Relaxed crystal structures

KFePt2O6 (P-31m), relaxed in r2SCAN+U:
{"group": "P-31m", "cell": {"a": 5.296, "c": 6.508}, "sites": [["Fe", "1a", 0, 0, 0], ["K", "1b", 0, 0, 0.5], ["Pt", "2c", "1/3", "2/3", 0], ["O", "6k", 0.3352, 0, 0.1547]]}

AgFePt2O6 (C2/m), relaxed in r2SCAN+U:
{"group": "C2/m", "cell": {"a": 5.35, "b": 9.23, "c": 5.873, "beta": 86.68}, "sites": [["Fe", "2a", 0, 0, 0], ["Pt", "4g", 0, 0.3314, 0], ["Ag", "2d", 0, 0.5, 0.5], ["O", "4i", 0.3287, 0, 0.1717], ["O", "8j", 0.8212, 0.1667, 0.1663]]}

PtO2 (P-3m1), relaxed in r2SCAN+U:
{"group": "P-3m1", "cell": {"a": 3.124, "c": 4.263}, "sites": [["Pt", "1a", 0, 0, 0], ["O", "2d", "1/3", "2/3", 0.2188]]}

AgFePtO4 (P2/m), relaxed in r2SCAN+U:
{"group": "P2/m", "cell": {"a": 5.261, "b": 3.09, "c": 6.691, "beta": 113.07}, "sites": [["Pt", "1a", 0, 0, 0], ["Fe", "1e", 0.5, 0.5, 0], ["Ag", "1g", 0.5, 0, 0.5], ["O", "2m", 0.4161, 0, 0.1654], ["O", "2n", 0.9152, 0.5, 0.1599]]}

KFePtO4 (P2/m), relaxed in r2SCAN+U:
{"group": "P2/m", "cell": {"a": 5.279, "b": 3.094, "c": 6.456, "beta": 106.12}, "sites": [["Pt", "1a", 0, 0, 0], ["Fe", "1e", 0.5, 0.5, 0], ["K", "1f", 0, 0.5, 0.5], ["O", "2m", 0.7231, 0, 0.1656], ["O", "2n", 0.2164, 0.5, 0.1616]]}

NaFePtO4 (P2/m), relaxed in r2SCAN+U:
{"group": "P2/m", "cell": {"a": 5.258, "b": 3.07, "c": 5.728, "beta": 108.38}, "sites": [["Pt", "1a", 0, 0, 0], ["Fe", "1e", 0.5, 0.5, 0], ["Na", "1f", 0, 0.5, 0.5], ["O", "2m", 0.7348, 0, 0.1923], ["O", "2n", 0.2247, 0.5, 0.1865]]}

NaFePdO4 (P2/m), relaxed in r2SCAN+U:
{"group": "P2/m", "cell": {"a": 5.211, "b": 3.028, "c": 5.748, "beta": 108.13}, "sites": [["Pd", "1a", 0, 0, 0], ["Fe", "1e", 0.5, 0.5, 0], ["Na", "1f", 0, 0.5, 0.5], ["O", "2m", 0.7364, 0, 0.1924], ["O", "2n", 0.2237, 0.5, 0.188]]}

NaFePtO4 (Pmc21), relaxed in r2SCAN+U:
{"group": "Pmc2_1", "cell": {"a": 3.042, "b": 10.841, "c": 9.13}, "sites": [["Na", "2a", 0, 0.0978, 0], ["Na", "2b", 0.5, 0.4095, 0.4766], ["Fe", "2a", 0, 0.1296, 0.6786], ["Fe", "2a", 0, 0.3536, 0.154], ["Pt", "2b", 0.5, 0.1496, 0.3288], ["Pt", "2b", 0.5, 0.3621, 0.794], ["O", "2a", 0, 0.0355, 0.2793], ["O", "2a", 0, 0.2682, 0.3619], ["O", "2a", 0, 0.3224, 0.6575], ["O", "2a", 0, 0.4021, 0.9361], ["O", "2b", 0.5, 0.0878, 0.5414], ["O", "2b", 0.5, 0.178, 0.8207], ["O", "2b", 0.5, 0.2278, 0.1291], ["O", "2b", 0.5, 0.4604, 0.2185]]}

NaFePtO4 (P21/c), relaxed in r2SCAN+U:
{"group": "P2_1/c", "cell": {"a": 6.071, "b": 10.821, "c": 9.109, "beta": 90.38}, "sites": [["Na", "4e", 0.8695, 0.8432, 0.761], ["Na", "4e", 0.3734, 0.8438, 0.76], ["Fe", "4e", 0.8777, 0.8833, 0.4393], ["Pt", "4e", 0.3749, 0.8858, 0.4409], ["Pt", "4e", 0.8766, 0.1022, 0.9172], ["Fe", "4e", 0.3774, 0.1039, 0.911], ["O", "4e", 0.8655, 0.783, 0.0348], ["O", "4e", 0.3783, 0.7892, 0.0193], ["O", "4e", 0.8824, 0.0244, 0.1184], ["O", "4e", 0.3702, 0.0179, 0.1142], ["O", "4e", 0.8693, 0.0709, 0.4216], ["O", "4e", 0.3839, 0.0711, 0.4136], ["O", "4e", 0.8756, 0.1629, 0.7025], ["O", "4e", 0.3699, 0.1543, 0.699]]}

KFePtO4 (Pmc21), relaxed in r2SCAN+U:
{"group": "Pmc2_1", "cell": {"a": 3.085, "b": 11.102, "c": 9.573}, "sites": [["K", "2a", 0, 0.0985, 0], ["K", "2b", 0.5, 0.4121, 0.4834], ["Fe", "2a", 0, 0.132, 0.6731], ["Fe", "2a", 0, 0.3569, 0.1625], ["Pt", "2b", 0.5, 0.1502, 0.3261], ["Pt", "2b", 0.5, 0.3567, 0.7987], ["O", "2a", 0, 0.038, 0.274], ["O", "2a", 0, 0.2629, 0.3583], ["O", "2a", 0, 0.321, 0.6704], ["O", "2a", 0, 0.3858, 0.9378], ["O", "2b", 0.5, 0.1029, 0.5385], ["O", "2b", 0.5, 0.1756, 0.8052], ["O", "2b", 0.5, 0.2392, 0.1414], ["O", "2b", 0.5, 0.4641, 0.2231]]}

KFePtO4 (Pmmn), relaxed in r2SCAN+U:
{"group": "Pmmn", "origin": 2, "cell": {"a": 6.117, "b": 12.605, "c": 5.279}, "sites": [["K", "2a", 0.25, 0.25, 0.0186], ["K", "2b", 0.25, 0.75, 0.3565], ["Fe", "4e", 0.25, 0.9938, -0.0001], ["Pt", "4d", 0, 0, 0.5], ["O", "4e", 0.25, 0.0792, 0.3337], ["O", "4e", 0.25, 0.9186, 0.6606], ["O", "8g", 0.4978, 0.0825, 0.8329]]}
